Relaxed crystal structures

Na2MgZnH6 (R-3), relaxed in r2SCAN:
{"group": "R-3", "cell": {"a": 5.269, "c": 12.886}, "sites": [["Na", "6c", 0, 0, 0.2507], ["Mg", "3a", 0, 0, 0], ["Zn", "3b", 0, 0, 0.5], ["H", "18f", 0.4315, 0.9894, 0.2478]]}

SrMg2H6 (P4/mmm), relaxed in r2SCAN:
{"group": "P4/mmm", "cell": {"a": 3.782, "c": 7.983}, "sites": [["Sr", "1a", 0, 0, 0], ["Mg", "2h", 0.5, 0.5, 0.2744], ["H", "4i", 0, 0.5, 0.2137], ["H", "1c", 0.5, 0.5, 0], ["H", "1d", 0.5, 0.5, 0.5]]}

LiMg2MnH6 (Fm-3m), relaxed in r2SCAN:
{"group": "Fm-3m", "cell": {"a": 6.632}, "sites": [["Mn", "4a", 0, 0, 0], ["Li", "4b", 0.5, 0.5, 0.5], ["Mg", "8c", 0.25, 0.25, 0.25], ["H", "24e", 0.2408, 0, 0]]}

LiMg2MnH6 (R-3), no spin, relaxed in r2SCAN:
{"group": "R-3", "cell": {"a": 4.722, "c": 11.457}, "sites": [["Mg", "6c", 0, 0, 0.2522], ["Li", "3a", 0, 0, 0], ["Mn", "3b", 0, 0, 0.5], ["H", "18f", 0.4206, 0.9806, 0.2474]]}

LiMg2TcH6 (R-3), relaxed in r2SCAN:
{"group": "R-3", "cell": {"a": 4.871, "c": 11.867}, "sites": [["Mg", "6c", 0, 0, 0.2523], ["Li", "3a", 0, 0, 0], ["Tc", "3b", 0, 0, 0.5], ["H", "18f", 0.4117, 0.9895, 0.2498]]}

LiMg2TcH6 (R-3), no spin, relaxed in r2SCAN:
{"group": "R-3", "cell": {"a": 4.871, "c": 11.866}, "sites": [["Li", "3a", 0, 0, 0], ["Mg", "6c", 0, 0, 0.2523], ["Tc", "3b", 0, 0, 0.5], ["H", "18f", 0.0105, 0.4222, 0.2499]]}

RbNaMg2H6 (P4/mmm), relaxed in r2SCAN:
{"group": "P4/mmm", "cell": {"a": 3.972, "c": 7.942}, "sites": [["Rb", "1a", 0, 0, 0], ["Na", "1b", 0, 0, 0.5], ["Mg", "2h", 0.5, 0.5, 0.2625], ["H", "4i", 0, 0.5, 0.2659], ["H", "1c", 0.5, 0.5, 0], ["H", "1d", 0.5, 0.5, 0.5]]}

Na2MgBeH6 (Fm-3m), relaxed in r2SCAN:
{"group": "Fm-3m", "cell": {"a": 7.149}, "sites": [["Be", "4a", 0, 0, 0], ["Mg", "4b", 0.5, 0.5, 0.5], ["Na", "8c", 0.25, 0.25, 0.25], ["H", "24e", 0.2313, 0, 0]]}

RbNaMg2H6 (P4/mmm), relaxed in r2SCANh:
{"group": "P4/mmm", "cell": {"a": 3.966, "c": 7.93}, "sites": [["Rb", "1a", 0, 0, 0], ["Na", "1b", 0, 0, 0.5], ["Mg", "2h", 0.5, 0.5, 0.2624], ["H", "4i", 0, 0.5, 0.2657], ["H", "1c", 0.5, 0.5, 0], ["H", "1d", 0.5, 0.5, 0.5]]}

NaMgAlH6 (R3), relaxed in r2SCAN:
{"group": "R3", "cell": {"a": 5.11, "c": 12.532}, "sites": [["Na", "3a", 0, 0, 0.248], ["Mg", "3a", 0, 0, -0.0022], ["Al", "3a", 0, 0, 0.4978], ["H", "9b", 0.4399, 0.9815, 0.2441], ["H", "9b", 0.5562, 0.0179, 0.7519]]}
